Relaxed structures from a DFT study of cyclo[CH2CH2CH2CHCH2CH2CHCH] adsorbed on Al-terminated θ-CuAl2(001)

They can include metastable forms and reference structures, such as a clean host or a free molecule. Learned potentials proposed many of the starting structures, and made any amorphous part.

A slab (Al64C8Cu24H13), relaxed in rev-vdW-DF2 with the first 48 atoms held:
109
Lattice="12.0884 0 0 0 12.0884 0 0 0 25" pbc="T T F"
Al 3.979 0.957 6
Al 10.023 0.957 6
Al 0.957 2.065 6
Al 7.001 2.065 6
Al 5.088 3.979 6
Al 11.132 3.979 6
Al 2.065 5.088 6
Al 8.11 5.088 6
Al 3.979 7.001 6
Al 10.023 7.001 6
Al 0.957 8.11 6
Al 7.001 8.11 6
Al 5.088 10.023 6
Al 11.132 10.023 6
Al 2.065 11.132 6
Al 8.11 11.132 6
Cu 0 0 7.218
Cu 6.044 0 7.218
Cu 3.022 3.022 7.218
Cu 9.066 3.022 7.218
Cu 0 6.044 7.218
Cu 6.044 6.044 7.218
Cu 3.022 9.066 7.218
Cu 9.066 9.066 7.218
Al 2.065 0.957 8.435
Al 8.11 0.957 8.435
Al 5.088 2.065 8.435
Al 11.132 2.065 8.435
Al 0.957 3.979 8.435
Al 7.001 3.979 8.435
Al 3.979 5.088 8.435
Al 10.023 5.088 8.435
Al 2.065 7.001 8.435
Al 8.11 7.001 8.435
Al 5.088 8.11 8.435
Al 11.132 8.11 8.435
Al 0.957 10.023 8.435
Al 7.001 10.023 8.435
Al 3.979 11.132 8.435
Al 10.023 11.132 8.435
Cu 0 0 9.653
Cu 6.044 0 9.653
Cu 3.022 3.022 9.653
Cu 9.066 3.022 9.653
Cu 0 6.044 9.653
Cu 6.044 6.044 9.653
Cu 3.022 9.066 9.653
Cu 9.066 9.066 9.653
Al 3.964 0.949 10.797
Al 0.948 2.106 10.812
Al 6.977 2.095 10.804
Al 5.065 3.999 10.84
Al 11.15 3.99 10.804
Al 8.115 5.095 10.818
Al 3.928 6.96 10.847
Al 10.017 6.978 10.813
Al 0.985 8.079 10.847
Al 6.992 8.112 10.821
Al 5.096 10.011 10.808
Al 11.16 9.995 10.792
Al 2.082 11.15 10.791
Al 8.133 11.151 10.809
Al 10.031 0.971 10.853
Al 2.053 5.077 10.955
Cu 6.04 0.002 12.108
Cu 12.077 0.046 12.12
Cu 3.008 3.027 12.099
Cu 9.061 3.015 12.121
Cu 6.022 6.051 12.143
Cu 3.004 9.045 12.12
Cu 9.058 9.059 12.114
Cu 0.031 6.046 12.165
Al 0.9 10.058 13.042
Al 2.11 0.928 13.087
Al 8.137 0.914 13.095
Al 5.098 2.076 13.081
Al 11.277 2.26 13.054
Al 6.962 3.936 13.097
Al 10.025 5.069 13.125
Al 8.17 6.939 13.096
Al 5.139 8.19 13.057
Al 11.123 8.17 13.079
Al 6.99 10.021 13.109
Al 3.955 11.143 13.1
Al 9.996 11.149 13.1
Al 3.975 5.107 13.203
Al 1.073 4.105 13.479
Al 1.746 7.316 13.499
C 3.429 4.843 15.172
H 4.237 7.719 15.159
H 4.139 3.995 15.279
C 2.008 4.236 15.289
H 2.158 3.142 15.408
H 11.851 5.941 15.356
H 2.076 8.768 15.393
C 2.097 7.662 15.477
C 3.521 7.34 15.93
C 3.863 5.879 16.21
H 4.959 5.812 16.332
C 0.283 5.942 16.335
C 1.095 4.65 16.456
C 1.011 7.28 16.498
H 0.234 8.065 16.471
H 0.364 3.829 16.572
H 3.761 7.935 16.834
H 11.571 5.91 17.095
H 3.443 5.602 17.195
H 1.659 4.668 17.41
H 1.443 7.325 17.519

A slab (Al64C8Cu24H13), relaxed in rev-vdW-DF2 with the first 48 atoms held:
109
Lattice="12.0884 0 0 0 12.0884 0 0 0 25" pbc="T T F"
Al 3.979 0.957 6
Al 10.023 0.957 6
Al 0.957 2.065 6
Al 7.001 2.065 6
Al 5.088 3.979 6
Al 11.132 3.979 6
Al 2.065 5.088 6
Al 8.11 5.088 6
Al 3.979 7.001 6
Al 10.023 7.001 6
Al 0.957 8.11 6
Al 7.001 8.11 6
Al 5.088 10.023 6
Al 11.132 10.023 6
Al 2.065 11.132 6
Al 8.11 11.132 6
Cu 0 0 7.218
Cu 6.044 0 7.218
Cu 3.022 3.022 7.218
Cu 9.066 3.022 7.218
Cu 0 6.044 7.218
Cu 6.044 6.044 7.218
Cu 3.022 9.066 7.218
Cu 9.066 9.066 7.218
Al 2.065 0.957 8.435
Al 8.11 0.957 8.435
Al 5.088 2.065 8.435
Al 11.132 2.065 8.435
Al 0.957 3.979 8.435
Al 7.001 3.979 8.435
Al 3.979 5.088 8.435
Al 10.023 5.088 8.435
Al 2.065 7.001 8.435
Al 8.11 7.001 8.435
Al 5.088 8.11 8.435
Al 11.132 8.11 8.435
Al 0.957 10.023 8.435
Al 7.001 10.023 8.435
Al 3.979 11.132 8.435
Al 10.023 11.132 8.435
Cu 0 0 9.653
Cu 6.044 0 9.653
Cu 3.022 3.022 9.653
Cu 9.066 3.022 9.653
Cu 0 6.044 9.653
Cu 6.044 6.044 9.653
Cu 3.022 9.066 9.653
Cu 9.066 9.066 9.653
Al 10.027 0.928 10.797
Al 6.979 2.071 10.816
Al 5.074 3.97 10.823
Al 11.165 3.958 10.776
Al 2.075 5.089 10.796
Al 8.13 5.116 10.807
Al 3.953 6.98 10.785
Al 6.985 8.138 10.809
Al 0.951 8.156 10.801
Al 5.067 10.045 10.801
Al 11.156 10.05 10.805
Al 8.127 11.143 10.8
Al 3.937 0.913 10.85
Al 1.003 2.026 10.864
Al 10.025 7.019 10.861
Al 2.06 11.113 10.942
Cu 9.025 3.028 12.09
Cu 6.043 6.044 12.105
Cu 12.059 6.12 12.11
Cu 3.026 9.054 12.095
Cu 9.097 9.059 12.13
Cu 6.03 12.082 12.138
Cu 0.083 0.042 12.2
Cu 2.975 2.97 12.19
Al 5.163 2.152 13.044
Al 11.056 2.175 13.039
Al 8.189 0.89 13.077
Al 6.99 3.994 13.12
Al 0.869 4.092 13.067
Al 3.94 5.12 13.106
Al 9.995 5.096 13.098
Al 2.072 6.988 13.101
Al 8.145 6.952 13.104
Al 5.113 8.048 13.093
Al 11.339 8.358 13.056
Al 7.044 9.968 13.089
Al 10.069 11.121 13.142
Al 4.42 10.657 13.408
Al 1.151 10.181 13.506
Al 1.514 1.527 13.737
H 3.068 0.212 14.306
C 3.383 11.412 14.923
C 2.145 10.556 15.238
H 4.177 1.943 15.387
H 11.756 0.038 15.499
H 2.502 9.535 15.495
C 1.273 1.487 15.764
H 0.553 2.321 15.864
H 5.26 11.896 15.959
C 4.171 12.008 16.109
C 0.49 0.235 16.216
C 3.888 1.41 16.322
C 1.288 11.035 16.419
C 2.462 1.844 16.688
H 0.576 10.232 16.681
H 2.496 2.943 16.786
H 3.942 11.439 17.027
H 4.574 1.803 17.094
H 12.078 0.471 17.177
H 1.927 11.155 17.316
H 2.234 1.467 17.706

A slab (Al64C8Cu24H13), relaxed in rev-vdW-DF2 with the first 48 atoms held:
109
Lattice="12.0884 0 0 0 12.0884 0 0 0 25" pbc="T T F"
Al 3.979 0.957 6
Al 10.023 0.957 6
Al 0.957 2.065 6
Al 7.001 2.065 6
Al 5.088 3.979 6
Al 11.132 3.979 6
Al 2.065 5.088 6
Al 8.11 5.088 6
Al 3.979 7.001 6
Al 10.023 7.001 6
Al 0.957 8.11 6
Al 7.001 8.11 6
Al 5.088 10.023 6
Al 11.132 10.023 6
Al 2.065 11.132 6
Al 8.11 11.132 6
Cu 0 0 7.218
Cu 6.044 0 7.218
Cu 3.022 3.022 7.218
Cu 9.066 3.022 7.218
Cu 0 6.044 7.218
Cu 6.044 6.044 7.218
Cu 3.022 9.066 7.218
Cu 9.066 9.066 7.218
Al 2.065 0.957 8.435
Al 8.11 0.957 8.435
Al 5.088 2.065 8.435
Al 11.132 2.065 8.435
Al 0.957 3.979 8.435
Al 7.001 3.979 8.435
Al 3.979 5.088 8.435
Al 10.023 5.088 8.435
Al 2.065 7.001 8.435
Al 8.11 7.001 8.435
Al 5.088 8.11 8.435
Al 11.132 8.11 8.435
Al 0.957 10.023 8.435
Al 7.001 10.023 8.435
Al 3.979 11.132 8.435
Al 10.023 11.132 8.435
Cu 0 0 9.653
Cu 6.044 0 9.653
Cu 3.022 3.022 9.653
Cu 9.066 3.022 9.653
Cu 0 6.044 9.653
Cu 6.044 6.044 9.653
Cu 3.022 9.066 9.653
Cu 9.066 9.066 9.653
Al 3.977 0.934 10.809
Al 7.041 2.028 10.831
Al 0.955 2.088 10.801
Al 5.131 3.939 10.803
Al 11.14 3.99 10.821
Al 2.08 5.108 10.796
Al 8.12 5.108 10.799
Al 3.974 6.999 10.836
Al 9.992 7.011 10.818
Al 7 8.13 10.784
Al 0.924 8.151 10.806
Al 5.122 10.018 10.813
Al 11.103 10.056 10.823
Al 2.079 11.146 10.798
Al 9.975 0.915 10.897
Al 8.095 11.126 10.972
Cu 12.081 0.025 12.1
Cu 3.043 3.008 12.111
Cu 9.09 3.024 12.122
Cu 6.022 6.027 12.107
Cu 12.055 6.069 12.121
Cu 3.026 9.052 12.125
Cu 9.032 9.098 12.153
Cu 6.064 12.054 12.157
Al 11.281 2.216 13.026
Al 5.26 8.242 12.995
Al 2.088 0.929 13.104
Al 5.115 2.096 13.079
Al 6.996 3.985 13.092
Al 1.029 4.055 13.146
Al 3.928 5.11 13.084
Al 9.91 5.199 13.082
Al 2.074 6.962 13.091
Al 11.173 8.17 13.075
Al 0.956 10.037 13.1
Al 3.934 11.149 13.093
Al 8.023 7.058 13.161
Al 10.174 10.992 13.287
Al 7.852 1.232 13.385
Al 7.121 10.138 13.559
H 10.795 0.41 15.069
C 9.87 11.883 15.098
C 8.698 0.831 15.19
H 9.497 9.082 15.293
H 5.821 0.157 15.361
H 9.175 1.814 15.371
H 5.913 9.824 15.584
C 6.881 10.37 15.577
C 6.524 11.774 16.076
C 7.682 0.648 16.327
C 9.316 9.58 16.267
H 11.158 10.642 16.262
C 10.084 10.905 16.273
H 7.489 8.527 16.518
C 7.806 9.586 16.527
H 7.25 1.638 16.556
H 9.777 8.92 17.023
H 5.956 11.676 17.024
H 8.21 0.344 17.249
H 9.925 11.42 17.239
H 7.625 9.936 17.565

A slab (Al64C8Cu24H13), relaxed in rev-vdW-DF2 with the first 48 atoms held:
109
Lattice="12.0884 0 0 0 12.0884 0 0 0 25" pbc="T T F"
Al 3.979 0.957 6
Al 10.023 0.957 6
Al 0.957 2.065 6
Al 7.001 2.065 6
Al 5.088 3.979 6
Al 11.132 3.979 6
Al 2.065 5.088 6
Al 8.11 5.088 6
Al 3.979 7.001 6
Al 10.023 7.001 6
Al 0.957 8.11 6
Al 7.001 8.11 6
Al 5.088 10.023 6
Al 11.132 10.023 6
Al 2.065 11.132 6
Al 8.11 11.132 6
Cu 0 0 7.218
Cu 6.044 0 7.218
Cu 3.022 3.022 7.218
Cu 9.066 3.022 7.218
Cu 0 6.044 7.218
Cu 6.044 6.044 7.218
Cu 3.022 9.066 7.218
Cu 9.066 9.066 7.218
Al 2.065 0.957 8.435
Al 8.11 0.957 8.435
Al 5.088 2.065 8.435
Al 11.132 2.065 8.435
Al 0.957 3.979 8.435
Al 7.001 3.979 8.435
Al 3.979 5.088 8.435
Al 10.023 5.088 8.435
Al 2.065 7.001 8.435
Al 8.11 7.001 8.435
Al 5.088 8.11 8.435
Al 11.132 8.11 8.435
Al 0.957 10.023 8.435
Al 7.001 10.023 8.435
Al 3.979 11.132 8.435
Al 10.023 11.132 8.435
Cu 0 0 9.653
Cu 6.044 0 9.653
Cu 3.022 3.022 9.653
Cu 9.066 3.022 9.653
Cu 0 6.044 9.653
Cu 6.044 6.044 9.653
Cu 3.022 9.066 9.653
Cu 9.066 9.066 9.653
Al 3.958 0.929 10.803
Al 10.013 0.915 10.801
Al 0.939 2.071 10.796
Al 5.111 3.959 10.807
Al 11.147 3.96 10.797
Al 2.068 5.097 10.812
Al 8.141 5.111 10.782
Al 3.965 6.996 10.816
Al 0.907 8.149 10.837
Al 6.991 8.139 10.806
Al 5.093 10.021 10.818
Al 2.043 11.115 10.844
Al 8.126 11.118 10.8
Al 7.01 2.05 10.855
Al 10.055 7.031 10.855
Al 11.113 10.034 10.96
Cu 6.047 0.008 12.126
Cu 3.021 3.022 12.107
Cu 9.057 2.966 12.12
Cu 6.025 6.053 12.107
Cu 12.069 6.06 12.14
Cu 3.011 9.06 12.133
Cu 12.065 12.079 12.101
Cu 9.104 9.056 12.171
Al 9.964 5.043 13.046
Al 8.102 6.923 13.042
Al 8.277 0.744 13.052
Al 2.077 0.951 13.077
Al 5.125 2.118 13.093
Al 11.172 2.078 13.095
Al 0.931 3.953 13.105
Al 6.987 3.975 13.101
Al 3.961 5.092 13.108
Al 2.116 6.929 13.054
Al 5.154 8.182 13.089
Al 7.022 10.044 13.136
Al 3.939 11.178 13.096
Al 0.93 9.95 13.156
Al 10.863 7.802 13.519
Al 10.152 10.984 13.527
H 1.422 7.687 15.1
C 0.47 10.342 15.12
H 1.039 11.295 15.05
C 11.086 10.769 15.334
H 8.838 8.841 15.443
H 10.032 6.706 15.527
C 10.636 7.634 15.544
H 11.108 11.842 15.618
C 1.102 7.995 16.126
C 9.695 8.696 16.13
H 2.273 9.767 16.103
C 1.2 9.517 16.188
H 12.048 6.224 16.361
C 11.858 7.31 16.423
C 10.302 10.061 16.447
H 1.868 7.566 16.796
H 9.476 10.726 16.755
H 9.256 8.296 17.067
H 0.9 9.854 17.2
H 10.942 9.966 17.345
H 11.595 7.502 17.483
